Relaxed structures from a DFT study of these cases:
- tricarbonyl(1,3-cyclohexadiene)ruthenium adsorbed on a full inhibitor layer of butylphosphonic acid (bound by BuPO3H2 → PC4H10O3* + ½ H2; 5.6 per nm²) on bare TiN(100)
- the reaction [C4H10O3P]* + Ru(chd)(CO)3 → [C4H10O3P]Ru(chd)(CO)2* + CO (Ru(chd)(CO)3 = tricarbonyl(1,3-cyclohexadiene)ruthenium) at a full inhibitor layer of butylphosphonic acid (bound by BuPO3H2 → PC4H10O3* + ½ H2; 5.6 per nm²) on bare TiN(100)
- the reaction Ru(chd)(CO)3 → Ru(chd)(CO)2* + CO* (Ru(chd)(CO)3 = tricarbonyl(1,3-cyclohexadiene)ruthenium) at a full inhibitor layer of butylphosphonic acid (bound by BuPO3H2 → PC4H10O3* + ½ H2; 5.6 per nm²) on bare TiN(100)
- the reaction Ru(chd)(CO)3 → C9H7O3Ru* + H* (by C-H scission, on the surface's metal atoms; Ru(chd)(CO)3 = tricarbonyl(1,3-cyclohexadiene)ruthenium) at a full inhibitor layer of butylphosphonic acid (bound by BuPO3H2 → PC4H10O3* + ½ H2; 5.6 per nm²) on bare TiN(100)
- tricarbonyl(1,3-cyclohexadiene)ruthenium adsorbed on a full inhibitor layer of butylphosphonic acid (bound by BuPO3H2 → PC4H10O3* + ½ H2; 5.6 per nm²), less one molecule per cell, on bare TiN(100)
- the reaction Ru(chd)(CO)3 → C9H7O3Ru* + H* (by C-H scission, on the surface's metal atoms; Ru(chd)(CO)3 = tricarbonyl(1,3-cyclohexadiene)ruthenium) at a full inhibitor layer of butylphosphonic acid (bound by BuPO3H2 → PC4H10O3* + ½ H2; 5.6 per nm²), less one molecule per cell, on bare TiN(100)
- the reaction Ru(chd)(CO)3 → Ru(chd)(CO)2* + CO* (Ru(chd)(CO)3 = tricarbonyl(1,3-cyclohexadiene)ruthenium) at a full inhibitor layer of butylphosphonic acid (bound by BuPO3H2 → PC4H10O3* + ½ H2; 5.6 per nm²), less one molecule per cell, on bare TiN(100)
- the reaction [C4H10O3P]* + Ru(chd)(CO)3 → [C4H10O3P]Ru(chd)(CO)2* + CO (Ru(chd)(CO)3 = tricarbonyl(1,3-cyclohexadiene)ruthenium) at a full inhibitor layer of butylphosphonic acid (bound by BuPO3H2 → PC4H10O3* + ½ H2; 5.6 per nm²), less one molecule per cell, on bare TiN(100)

They can include metastable forms and reference structures, such as a clean host or a free molecule. Learned potentials proposed many of the starting structures, and made any amorphous part.

A slab (C45H98N80O30P9RuTi80), relaxed in r2SCAN+rVV10 with the first 80 atoms held:
343
Lattice="13.3585 0 0 0 13.3585 0 0 0 32.5" pbc="T T F"
N 0 0 6
N 6.679 0 6
Ti 4.676 0.668 6
Ti 11.355 0.668 6
N 2.672 1.336 6
N 9.351 1.336 6
Ti 0.668 2.004 6
Ti 7.347 2.004 6
N 5.343 2.672 6
N 12.023 2.672 6
Ti 3.34 3.34 6
Ti 10.019 3.34 6
N 1.336 4.008 6
N 8.015 4.008 6
Ti 6.011 4.676 6
Ti 12.691 4.676 6
N 4.008 5.343 6
N 10.687 5.343 6
Ti 2.004 6.011 6
Ti 8.683 6.011 6
N 0 6.679 6
N 6.679 6.679 6
Ti 4.676 7.347 6
Ti 11.355 7.347 6
N 2.672 8.015 6
N 9.351 8.015 6
Ti 0.668 8.683 6
Ti 7.347 8.683 6
N 5.343 9.351 6
N 12.023 9.351 6
Ti 3.34 10.019 6
Ti 10.019 10.019 6
N 1.336 10.687 6
N 8.015 10.687 6
Ti 6.011 11.355 6
Ti 12.691 11.355 6
N 4.008 12.023 6
N 10.687 12.023 6
Ti 2.004 12.691 6
Ti 8.683 12.691 6
Ti 0 0 8.112
Ti 6.679 0 8.112
N 4.676 0.668 8.112
N 11.355 0.668 8.112
Ti 2.672 1.336 8.112
Ti 9.351 1.336 8.112
N 0.668 2.004 8.112
N 7.347 2.004 8.112
Ti 5.343 2.672 8.112
Ti 12.023 2.672 8.112
N 3.34 3.34 8.112
N 10.019 3.34 8.112
Ti 1.336 4.008 8.112
Ti 8.015 4.008 8.112
N 6.011 4.676 8.112
N 12.691 4.676 8.112
Ti 4.008 5.343 8.112
Ti 10.687 5.343 8.112
N 2.004 6.011 8.112
N 8.683 6.011 8.112
Ti 0 6.679 8.112
Ti 6.679 6.679 8.112
N 4.676 7.347 8.112
N 11.355 7.347 8.112
Ti 2.672 8.015 8.112
Ti 9.351 8.015 8.112
N 0.668 8.683 8.112
N 7.347 8.683 8.112
Ti 5.343 9.351 8.112
Ti 12.023 9.351 8.112
N 3.34 10.019 8.112
N 10.019 10.019 8.112
Ti 1.336 10.687 8.112
Ti 8.015 10.687 8.112
N 6.011 11.355 8.112
N 12.691 11.355 8.112
Ti 4.008 12.023 8.112
Ti 10.687 12.023 8.112
N 2.004 12.691 8.112
N 8.683 12.691 8.112
Ti 4.676 0.675 10.235
Ti 11.355 0.662 10.226
Ti 0.667 2.008 10.232
Ti 7.352 2.006 10.226
Ti 3.337 3.335 10.226
Ti 10.019 3.34 10.224
Ti 6 4.658 10.223
Ti 12.685 4.673 10.226
N 4.002 5.342 10.249
N 10.689 5.344 10.247
Ti 1.994 6.015 10.237
Ti 8.693 5.985 10.211
N 6.679 6.679 10.232
Ti 4.657 7.349 10.216
Ti 11.375 7.347 10.221
N 9.351 8.015 10.234
Ti 0.678 8.683 10.226
Ti 7.335 8.712 10.216
Ti 3.349 10.022 10.238
Ti 10.026 10.038 10.215
Ti 6.015 11.352 10.224
Ti 12.693 11.36 10.229
Ti 2.007 12.688 10.226
Ti 8.679 12.686 10.231
N 0.003 0.002 10.259
N 6.679 0.001 10.258
N 2.671 1.335 10.26
N 9.352 1.334 10.26
N 5.343 2.668 10.258
N 12.021 2.669 10.259
N 1.334 4.01 10.258
N 8.013 4.004 10.25
N 0.002 6.679 10.26
N 2.67 8.018 10.26
N 5.341 9.351 10.253
N 12.027 9.354 10.251
N 1.34 10.687 10.259
N 8.018 10.69 10.262
N 4.012 12.025 10.262
N 10.688 12.027 10.258
Ti 6.683 6.679 12.209
Ti 9.345 8.013 12.21
N 4.67 0.687 12.311
N 11.36 0.651 12.288
N 0.657 2.022 12.309
N 7.353 1.992 12.293
N 3.343 3.329 12.296
N 10.007 3.355 12.296
N 6.002 4.699 12.307
N 12.69 4.663 12.29
Ti 3.998 5.341 12.339
Ti 10.667 5.347 12.349
N 1.994 6.03 12.326
N 8.673 6.027 12.331
N 4.69 7.325 12.284
N 11.332 7.369 12.298
N 0.675 8.668 12.29
N 7.36 8.667 12.34
Ti 12.027 9.36 12.345
N 3.345 10.032 12.325
N 10.026 9.993 12.281
N 6.024 11.333 12.285
N 12.687 11.371 12.305
N 2.014 12.675 12.29
N 8.677 12.703 12.306
Ti -0.001 0.001 12.364
Ti 6.69 0 12.377
Ti 2.678 1.342 12.382
Ti 9.347 1.343 12.367
Ti 5.351 2.681 12.365
Ti 12.024 2.673 12.384
Ti 1.327 4.017 12.358
Ti 8.018 4.022 12.373
Ti 13.351 6.685 12.386
Ti 2.684 8.017 12.366
Ti 5.367 9.341 12.377
Ti 1.348 10.685 12.378
Ti 8.013 10.667 12.409
Ti 4.01 12.024 12.366
Ti 10.687 12.019 12.389
O 2.485 1.226 14.365
O 9.539 1.428 14.442
O 11.831 2.541 14.36
O 7.865 3.939 14.357
O 3.812 5.213 14.412
O 10.8 5.414 14.405
O 13.068 6.613 14.369
O 5.266 9.159 14.373
O 12.229 9.475 14.431
O 1.174 10.555 14.363
O 8.233 10.713 14.414
O 10.512 11.865 14.359
O 6.517 13.235 14.351
O 0.199 0.096 14.455
O 5.565 2.817 14.463
O 1.499 4.133 14.457
O 2.945 8.087 14.472
O 4.219 12.132 14.452
P 1.304 0.832 15.234
P 10.646 2.151 15.23
P 6.645 3.633 15.202
H 5.153 5.153 15.168
P 11.823 6.265 15.169
H 11.503 8.383 15.162
P 4.061 8.825 15.235
P 13.345 10.174 15.228
P 9.309 11.452 15.204
P 5.336 12.858 15.227
H 8.892 0.191 15.28
H 4.965 1.608 15.306
H 0.839 2.918 15.309
H 10.155 4.231 15.306
P 2.575 4.868 15.256
H 2.268 6.986 15.291
H 3.629 10.93 15.271
H 12.931 12.265 15.319
O 11.093 7.578 15.628
O 6.004 4.989 15.683
O 4.797 0.813 15.897
O 0.736 2.131 15.914
O 10.094 3.445 15.92
O 2.033 6.194 15.879
O 3.485 10.133 15.871
O 12.797 11.47 15.918
O 8.754 12.761 15.877
H 0.626 8.143 16.237
H 11.294 0.145 16.297
H 7.442 1.769 16.33
H 9.951 9.447 16.285
H 6.04 10.865 16.268
H 1.987 12.201 16.302
H 3.224 2.89 16.376
H 12.539 4.386 16.363
H 4.817 6.872 16.355
C 11.165 1.175 16.638
C 0.499 9.161 16.612
C 9.822 10.479 16.615
C 5.861 11.882 16.631
C 1.844 13.23 16.644
C 7.179 2.775 16.679
C 3.085 3.927 16.692
C 12.335 5.421 16.659
C 4.636 7.903 16.662
H 2.835 0.269 16.875
H 12.157 1.561 16.884
H 13.299 5.864 16.92
H 5.626 8.327 16.873
H 1.496 9.533 16.864
H 10.811 10.865 16.874
H 6.839 12.296 16.883
H 8.12 3.248 16.968
H 4.074 4.318 16.95
H 9.265 0.868 17.631
H 5.23 2.388 17.558
H 10.387 5.128 17.574
H 11.976 8.775 17.617
H 7.955 10.046 17.622
H 3.975 11.488 17.625
H 1.173 3.662 17.68
H 2.782 7.525 17.702
H 13.312 12.922 17.66
C 8.909 10.536 17.838
C 10.262 1.236 17.871
C 6.227 2.692 17.872
C 2.177 4.016 17.92
C 11.388 5.465 17.855
C 3.765 7.951 17.915
C 12.962 9.184 17.853
C 4.952 11.909 17.86
C 0.958 13.276 17.891
H 8.68 11.58 18.079
H 0.863 0.953 18.235
H 10.15 2.277 18.193
H 2.083 5.063 18.229
H 11.284 6.498 18.204
H 3.603 8.993 18.212
H 12.807 10.22 18.173
H 4.786 12.947 18.162
H 6.132 3.683 18.334
H 6.913 0.728 18.376
H 12.091 3.574 18.585
H 1.695 11.399 18.626
H 2.889 2.159 18.727
H 4.627 6.163 18.742
H 0.425 7.367 18.658
H 5.795 10.116 18.689
H 10.991 12.738 18.665
H 9.776 8.831 18.818
C 6.741 1.68 18.893
O 8.087 6.756 18.915
C 10.839 0.409 19.014
C 11.923 4.585 18.98
C 0.222 8.39 18.999
C 9.561 9.88 19.05
C 5.564 11.136 19.022
C 1.543 12.418 19.006
C 2.738 3.189 19.072
C 4.399 7.186 19.072
H 1.199 8.822 19.245
H 10.533 10.356 19.228
H 11.834 0.79 19.269
H 7.727 1.995 19.251
H 3.734 3.565 19.333
H 12.907 4.954 19.29
H 5.363 7.643 19.325
H 6.526 11.587 19.287
H 2.54 12.792 19.263
H 4.841 1.059 19.731
H 10.009 4.147 19.89
H 8.967 0 20.03
C 7.961 6.59 20.042
H 11.735 7.901 20.033
H 3.714 10.597 20.019
H 13.045 11.96 20.032
C 5.804 1.448 20.069
H 0.858 2.787 20.073
H 2.552 6.665 20.082
C 10.995 4.522 20.181
C 12.707 8.353 20.245
H 7.752 9.473 20.184
C 9.957 0.405 20.254
C 1.846 3.193 20.304
C 3.507 7.148 20.304
C 8.714 9.976 20.31
C 4.669 11.075 20.252
C 0.674 12.372 20.254
H 9.817 1.42 20.639
H 5.605 2.371 20.616
H 10.851 5.513 20.615
H 12.521 9.36 20.627
H 8.508 11.019 20.564
H 4.449 12.076 20.63
H 0.527 0.015 20.668
H 1.705 4.208 20.685
H 5.596 4.73 20.7
H 3.292 8.157 20.666
H 6.225 0.726 20.774
H 7.833 3.591 20.766
H 11.389 3.867 20.962
H 13.174 7.775 21.045
H 1.128 11.754 21.032
H 2.276 2.591 21.108
H 3.98 6.601 21.121
H 5.139 10.508 21.058
H 10.393 13.161 21.053
H 9.221 9.524 21.164
C 7.421 4.091 21.635
C 6.135 4.725 21.644
Ru 7.738 6.236 21.914
C 9.398 7.055 22.394
C 6.571 7.67 22.381
O 10.393 7.522 22.722
O 5.83 8.486 22.695
C 8.189 4.284 22.807
H 4.445 5.315 22.823
H 4.824 3.61 22.911
H 9.216 3.943 22.868
C 5.275 4.61 22.885
C 7.562 5.092 23.812
C 6.105 4.861 24.153
H 8.19 5.392 24.646
H 5.724 5.728 24.696
H 6.027 4.01 24.839
